Relaxed structures from a DFT study of these cases:
- interstitial F in Ta (Im-3m)
- a neutral Ta vacancy in Ta (Im-3m)
- F trapped at a vacancy in Ta (Im-3m)
- F migration by the interstitial mechanism in Ta (Im-3m)

They can include metastable forms, forms that only their symmetry keeps from distorting, and reference structures, such as a clean host or a free molecule. Many lattices were held, and may come from another functional. Learned potentials proposed many of the starting structures, and made any amorphous part.

A supercell (1 F and 108 Ta atoms), relaxed in r2SCAN:
109
Lattice="9.9226 -9.9226 0 9.9226 0 -9.9226 9.9226 0 9.9226" pbc="T T T"
Ta 17.776 -8.268 -8.266
Ta 14.854 -4.948 -8.268
Ta 11.59 -1.647 -8.267
Ta 16.475 -6.581 -6.579
Ta 9.923 -3.284 -6.613
Ta 13.229 -3.303 -6.614
Ta 16.54 -3.312 -6.614
Ta 9.923 -0.047 -6.566
Ta 13.293 -0.034 -6.58
Ta 18.179 -8.269 -4.967
Ta 21.513 -8.269 -4.967
Ta 11.565 -4.959 -4.957
Ta 14.869 -4.959 -4.957
Ta 18.192 -4.956 -4.955
Ta 8.27 -1.659 -4.955
Ta 11.576 -1.659 -4.955
Ta 14.9 -1.657 -4.957
Ta 14.854 -8.269 -4.946
Ta 9.923 -6.615 -3.283
Ta 13.229 -6.616 -3.301
Ta 16.54 -6.616 -3.31
Ta 19.846 -6.615 -3.33
Ta 6.614 -3.308 -3.306
Ta 9.923 -3.308 -3.306
Ta 13.233 -3.308 -3.306
Ta 16.537 -3.308 -3.306
Ta 3.307 0 -3.301
Ta 6.617 0 -3.31
Ta 9.923 -0.001 -3.329
Ta 13.229 0 -3.31
Ta 16.54 0 -3.302
Ta 14.914 -8.269 -1.665
Ta 18.205 -8.269 -1.662
Ta 21.486 -8.269 -1.662
Ta 24.777 -8.269 -1.665
Ta 8.269 -4.956 -1.657
Ta 11.577 -4.957 -1.657
Ta 14.9 -4.959 -1.655
Ta 18.204 -4.959 -1.655
Ta 21.488 -4.959 -1.655
Ta 4.977 -1.657 -1.655
Ta 8.281 -1.657 -1.655
Ta 11.565 -1.657 -1.655
Ta 14.869 -1.657 -1.655
Ta 18.192 -1.659 -1.658
Ta 11.59 -8.269 -1.646
Ta 9.923 -6.569 -0.045
Ta 13.293 -6.582 -0.032
Ta 16.57 -6.603 -0.011
Ta 19.846 -6.608 -0.006
Ta 23.122 -6.603 -0.011
Ta 3.307 -3.303 0.002
Ta 6.617 -3.312 0.002
Ta 9.923 -3.332 0.001
Ta 13.229 -3.312 0.002
Ta 16.54 -3.303 0.002
Ta 19.846 -3.284 0.001
Ta 3.369 -0.034 -0.032
Ta 6.647 -0.012 -0.01
Ta 9.923 -0.007 -0.006
Ta 13.199 -0.012 -0.011
Ta 16.477 -0.034 -0.032
F 9.922 -8.269 1.649
Ta 11.992 -8.268 1.657
Ta 14.941 -8.269 1.655
Ta 18.203 -8.269 1.655
Ta 21.488 -8.269 1.655
Ta 24.75 -8.269 1.655
Ta 8.256 -4.969 1.655
Ta 11.59 -4.969 1.655
Ta 18.205 -4.952 1.655
Ta 21.486 -4.951 1.655
Ta 14.914 -4.948 1.655
Ta 4.992 -1.667 1.655
Ta 8.283 -1.664 1.655
Ta 11.564 -1.664 1.655
Ta 14.855 -1.667 1.655
Ta 18.179 -1.647 1.655
Ta 13.293 -6.581 3.343
Ta 16.57 -6.603 3.321
Ta 19.846 -6.608 3.316
Ta 23.121 -6.603 3.321
Ta 9.923 -3.331 3.309
Ta 13.229 -3.312 3.308
Ta 16.54 -3.303 3.308
Ta 6.647 -0.012 3.321
Ta 9.923 -0.007 3.316
Ta 13.199 -0.012 3.321
Ta 16.476 -0.034 3.343
Ta 9.923 -6.569 3.355
Ta 14.915 -8.269 4.976
Ta 18.205 -8.269 4.973
Ta 21.486 -8.269 4.973
Ta 11.576 -4.957 4.968
Ta 14.9 -4.959 4.965
Ta 18.204 -4.959 4.965
Ta 8.281 -1.656 4.965
Ta 11.565 -1.656 4.965
Ta 14.869 -1.657 4.965
Ta 13.229 -6.616 6.612
Ta 16.54 -6.616 6.621
Ta 9.923 -3.308 6.616
Ta 13.232 -3.308 6.616
Ta 9.923 -0.001 6.64
Ta 18.178 -8.269 8.277
Ta 14.869 -4.959 8.268
Ta 11.577 -1.659 8.265
Ta 16.476 -6.582 9.89
Ta 9.923 -0.047 9.877

A supercell (1 F and 107 Ta atoms), relaxed in r2SCAN:
108
Lattice="9.9226 -9.9226 0 9.9226 0 -9.9226 9.9226 0 9.9226" pbc="T T T"
Ta 18.272 -8.318 -8.344
Ta 14.885 -4.963 -8.277
Ta 11.562 -1.623 -8.28
Ta 16.564 -9.921 -6.637
Ta 23.126 -9.921 -6.637
Ta 13.238 -6.617 -6.609
Ta 16.554 -6.62 -6.63
Ta 13.225 -3.297 -6.616
Ta 9.922 0 -6.54
Ta 14.884 -8.275 -4.961
Ta 18.18 -8.255 -4.97
Ta 21.51 -8.255 -4.97
Ta 11.567 -4.962 -4.956
Ta 14.884 -4.958 -4.961
Ta 18.2 -4.962 -4.967
Ta 8.257 -1.663 -4.967
Ta 11.588 -1.663 -4.967
Ta 14.884 -1.638 -4.961
Ta 16.535 -9.92 -3.305
Ta 19.845 -9.921 -3.308
Ta 23.156 -9.92 -3.305
Ta 9.923 -6.633 -3.28
Ta 13.214 -6.62 -3.293
Ta 16.53 -6.617 -3.314
Ta 19.845 -6.63 -3.313
Ta 6.613 -3.302 -3.308
Ta 9.923 -3.298 -3.299
Ta 13.232 -3.302 -3.308
Ta 16.543 -3.297 -3.307
Ta 19.845 -3.299 -3.289
Ta 14.866 -8.254 -1.667
Ta 24.824 -8.254 -1.666
Ta 18.174 -4.988 -1.671
Ta 21.516 -4.988 -1.671
Ta 8.257 -4.949 -1.662
Ta 11.588 -4.949 -1.662
Ta 4.942 -1.665 -1.668
Ta 14.903 -1.665 -1.668
Ta 8.262 -1.642 -1.653
Ta 11.583 -1.642 -1.653
Ta 11.495 -8.319 -1.579
Ta 18.187 -8.282 -1.65
Ta 21.504 -8.282 -1.65
Ta 14.882 -4.963 -1.646
Ta 18.206 -1.622 -1.643
Ta 13.293 -9.92 0
Ta 26.398 -9.92 0
Ta 6.645 -6.634 0
Ta 13.2 -6.634 0
Ta 16.527 -6.629 0
Ta 19.845 -6.63 0
Ta 23.163 -6.629 0
Ta 9.922 -6.509 0
Ta 19.845 -3.54 0
Ta 6.61 -3.301 0
Ta 9.922 -3.289 0
Ta 13.235 -3.301 0
Ta 16.562 -3.295 0
Ta 23.129 -3.294 0
F 19.846 -1.308 0
Ta 6.596 0.001 0
Ta 9.922 -0.002 0
Ta 13.249 0.001 0
Ta 11.496 -8.319 1.579
Ta 18.187 -8.282 1.65
Ta 21.503 -8.282 1.65
Ta 14.882 -4.963 1.646
Ta 18.206 -1.624 1.643
Ta 14.866 -8.254 1.666
Ta 24.824 -8.254 1.666
Ta 18.174 -4.988 1.671
Ta 21.516 -4.988 1.67
Ta 8.257 -4.949 1.662
Ta 11.588 -4.949 1.662
Ta 4.942 -1.665 1.667
Ta 14.903 -1.665 1.668
Ta 8.262 -1.642 1.653
Ta 11.583 -1.642 1.653
Ta 16.535 -9.92 3.305
Ta 19.845 -9.921 3.308
Ta 23.156 -9.92 3.305
Ta 9.922 -6.633 3.28
Ta 13.214 -6.62 3.293
Ta 16.53 -6.617 3.314
Ta 19.845 -6.63 3.312
Ta 6.613 -3.302 3.308
Ta 9.923 -3.298 3.299
Ta 13.232 -3.302 3.307
Ta 16.543 -3.297 3.307
Ta 19.845 -3.299 3.289
Ta 14.884 -8.275 4.961
Ta 18.18 -8.254 4.969
Ta 21.51 -8.255 4.97
Ta 11.567 -4.963 4.955
Ta 14.884 -4.958 4.961
Ta 18.2 -4.963 4.967
Ta 8.257 -1.663 4.967
Ta 11.588 -1.663 4.967
Ta 14.884 -1.638 4.961
Ta 9.923 0.001 6.539
Ta 16.564 -9.921 6.637
Ta 23.126 -9.921 6.636
Ta 13.237 -6.617 6.608
Ta 16.553 -6.619 6.63
Ta 13.225 -3.297 6.615
Ta 18.272 -8.318 8.344
Ta 14.885 -4.963 8.277
Ta 11.562 -1.623 8.279
